Relaxed crystal structures

Li5Fe4Co2As6 (P2), relaxed in r2SCAN:
{"group": "P2", "cell": {"a": 3.811, "b": 6.368, "c": 11.344, "beta": 90.75}, "sites": [["Li", "1a", 0, 0, 0], ["Li", "2e", 0.007, 0.9964, 0.3413], ["Li", "2e", 0.4935, 0.3093, 0.8369], ["Fe", "2e", 0.0182, 0.6508, 0.1665], ["Fe", "2e", 0.4909, 0.6431, 0.3272], ["Co", "1b", 0, 0.64, 0.5], ["Co", "1c", 0.5, 0.6582, 0], ["As", "1a", 0, 0.4154, 0], ["As", "1d", 0.5, 0.8596, 0.5], ["As", "2e", 0.0084, 0.4139, 0.6643], ["As", "2e", 0.4717, 0.8953, 0.8329]]}

Li5Fe4Co2As6 (Cmm2), relaxed in r2SCAN:
{"group": "Cmm2", "cell": {"a": 5.38, "b": 15.741, "c": 6.296}, "sites": [["Fe", "8f", 0.2502, 0.0803, 0], ["Co", "4c", 0.25, 0.25, 0.0001], ["As", "2a", 0, 0, 0.2478], ["As", "2b", 0, 0.5, 0.7536], ["As", "4e", 0, 0.1669, 0.774], ["As", "4e", 0, 0.3315, 0.2286], ["Li", "4e", 0, 0.333, 0.6592], ["Li", "2b", 0, 0.5, 0.3469], ["Li", "4e", 0, 0.1655, 0.3465]]}

CaFeCoAl2 (I-4m2), relaxed in r2SCAN:
{"group": "I-4m2", "cell": {"a": 3.793, "c": 11.994}, "sites": [["Ca", "2a", 0, 0, 0], ["Fe", "2c", 0, 0.5, 0.25], ["Co", "2d", 0, 0.5, 0.75], ["Al", "4e", 0, 0, 0.3836]]}

Mg4Fe4Co2AlGe6 (Cmm2), relaxed in r2SCAN:
{"group": "Cmm2", "cell": {"a": 5.391, "b": 16.291, "c": 6.229}, "sites": [["Fe", "8f", 0.2659, 0.0765, 0], ["Co", "4c", 0.25, 0.25, 0.0105], ["Ge", "2a", 0, 0, 0.2553], ["Ge", "2b", 0, 0.5, 0.7169], ["Ge", "4e", 0, 0.1638, 0.7822], ["Ge", "4e", 0, 0.3297, 0.2403], ["Mg", "4e", 0, 0.3284, 0.6776], ["Al", "2b", 0, 0.5, 0.3106], ["Mg", "4e", 0, 0.1647, 0.3394]]}

Fe2CoGa5 (P4/mmm), relaxed in r2SCAN:
{"group": "P4/mmm", "cell": {"a": 3.174, "c": 10.597}, "sites": [["Co", "1a", 0, 0, 0], ["Ga", "2h", 0.5, 0.5, 0.12], ["Ga", "2g", 0, 0, 0.2564], ["Fe", "2h", 0.5, 0.5, 0.381], ["Ga", "1b", 0, 0, 0.5]]}

Fe2CoAl5 (P4/mmm), relaxed in r2SCAN:
{"group": "P4/mmm", "cell": {"a": 2.948, "c": 11.31}, "sites": [["Co", "1a", 0, 0, 0], ["Al", "2h", 0.5, 0.5, 0.1172], ["Al", "2g", 0, 0, 0.2677], ["Fe", "2h", 0.5, 0.5, 0.3723], ["Al", "1b", 0, 0, 0.5]]}

Li5Fe4Co2As6 (P4mm), relaxed in r2SCAN:
{"group": "P4mm", "cell": {"a": 3.809, "c": 18.719}, "sites": [["Co", "2c", 0.5, 0, 0], ["As", "1a", 0, 0, 0.0679], ["Li", "1a", 0, 0, 0.2112], ["As", "1b", 0.5, 0.5, 0.2495], ["Fe", "2c", 0.5, 0, 0.3304], ["As", "1a", 0, 0, 0.4119], ["Li", "1b", 0.5, 0.5, 0.446], ["Li", "1a", 0, 0, 0.5529], ["As", "1b", 0.5, 0.5, 0.5895], ["Fe", "2c", 0.5, 0, 0.6708], ["As", "1a", 0, 0, 0.7524], ["Li", "1b", 0.5, 0.5, 0.786], ["Li", "1a", 0, 0, 0.8936], ["As", "1b", 0.5, 0.5, 0.9299]]}

Li5Fe4Co2As6 (Pmm2), relaxed in r2SCAN:
{"group": "Pmm2", "cell": {"a": 12.007, "b": 3.989, "c": 6.085}, "sites": [["Co", "1a", 0, 0, -0.0365], ["Co", "1d", 0.5, 0.5, 0], ["Fe", "2f", 0.1708, 0.5, -0.0237], ["Fe", "2e", 0.3324, 0, -0.0133], ["As", "1b", 0, 0.5, 0.176], ["As", "2f", 0.331, 0.5, 0.2203], ["As", "2e", 0.1672, 0, 0.7531], ["As", "1c", 0.5, 0, 0.7636], ["Li", "2f", 0.1444, 0.5, 0.4793], ["Li", "2e", 0.3319, 0, 0.4887], ["Li", "1d", 0.5, 0.5, 0.4985]]}

Li4MgFe4Co2SiAs5 (Cmm2), relaxed in r2SCAN:
{"group": "Cmm2", "cell": {"a": 5.448, "b": 15.989, "c": 6.267}, "sites": [["Fe", "8f", 0.252, 0.0812, 0], ["Co", "4c", 0.25, 0.25, -0.0022], ["Si", "2a", 0, 0, 0.2199], ["As", "2b", 0, 0.5, 0.7541], ["As", "4e", 0, 0.1657, 0.7745], ["As", "4e", 0, 0.3303, 0.2326], ["Li", "4e", 0, 0.3317, 0.6643], ["Mg", "2b", 0, 0.5, 0.3379], ["Li", "4e", 0, 0.1656, 0.3417]]}

Li7Fe4Co4As8 (Pmm2), relaxed in r2SCAN:
{"group": "Pmm2", "cell": {"a": 5.405, "b": 10.593, "c": 6.265}, "sites": [["Fe", "4i", 0.2506, 0.1225, 0], ["Co", "4i", 0.2505, 0.3735, 0.002], ["As", "1a", 0, 0, 0.2437], ["As", "1c", 0.5, 0, 0.7568], ["As", "2g", 0, 0.2496, 0.7671], ["As", "2h", 0.5, 0.251, 0.2404], ["As", "1b", 0, 0.5, 0.2178], ["As", "1d", 0.5, 0.5, 0.7837], ["Li", "1c", 0.5, 0, 0.347], ["Li", "2g", 0, 0.2471, 0.3442], ["Li", "2h", 0.5, 0.2486, 0.6624], ["Li", "1b", 0, 0.5, 0.6676], ["Li", "1d", 0.5, 0.5, 0.338]]}

Li5Fe3Co2RuAs6 (Pmm2), relaxed in r2SCAN:
{"group": "Pmm2", "cell": {"a": 11.514, "b": 3.821, "c": 6.267}, "sites": [["Fe", "1a", 0, 0, 0], ["Ru", "1d", 0.5, 0.5, 0.0318], ["Fe", "2f", 0.1687, 0.5, 0.014], ["Co", "2e", 0.3318, 0, 0.0309], ["As", "1b", 0, 0.5, 0.245], ["As", "2f", 0.3309, 0.5, 0.2605], ["As", "2e", 0.1714, 0, 0.782], ["As", "1c", 0.5, 0, 0.8051], ["Li", "2f", 0.3272, 0.5, 0.6872], ["Li", "2e", 0.1533, 0, 0.3657], ["Li", "1c", 0.5, 0, 0.3709]]}
